Relaxed crystal structures

CaFeO2 (R-3m), relaxed in r2SCAN+U:
{"group": "R-3m", "cell": {"a": 3.262, "c": 15.288}, "sites": [["Ca", "3a", 0, 0, 0], ["Fe", "3b", 0, 0, 0.5], ["O", "6c", 0, 0, 0.2421]]}
